Relaxed crystal structures

TlCu(CO3)(OH) (P63/m), relaxed in r2SCAN+rVV10:
{"group": "P6_3/m", "cell": {"a": 10.808, "c": 6.026}, "sites": [["Tl", "6h", 0.1319, 0.279, 0.25], ["Cu", "6g", 0.5, 0, 0], ["H", "6h", 0.1972, 0.5991, 0.25], ["C", "6h", 0.4296, 0.1948, 0.25], ["O", "6h", 0.1125, 0.5058, 0.25], ["O", "6h", 0.3892, 0.2867, 0.25], ["O", "12i", 0.147, 0.6986, 0.5631]]}

CuMnO2(OH)2 (Cm), relaxed in r2SCAN+rVV10:
{"group": "Cm", "cell": {"a": 9.332, "b": 2.852, "c": 5.593, "beta": 109.95}, "sites": [["Mn", "2a", 0, 0, 0], ["Cu", "2a", 0.5045, 0, 0.4913], ["O", "2a", 0.6345, 0, 0.1766], ["O", "2a", 0.0954, 0, 0.736], ["O", "2a", 0.38, 0, 0.8314], ["O", "2a", 0.9173, 0, 0.255], ["H", "2a", 0.7462, 0, 0.1894], ["H", "2a", 0.2124, 0, 0.7894]]}
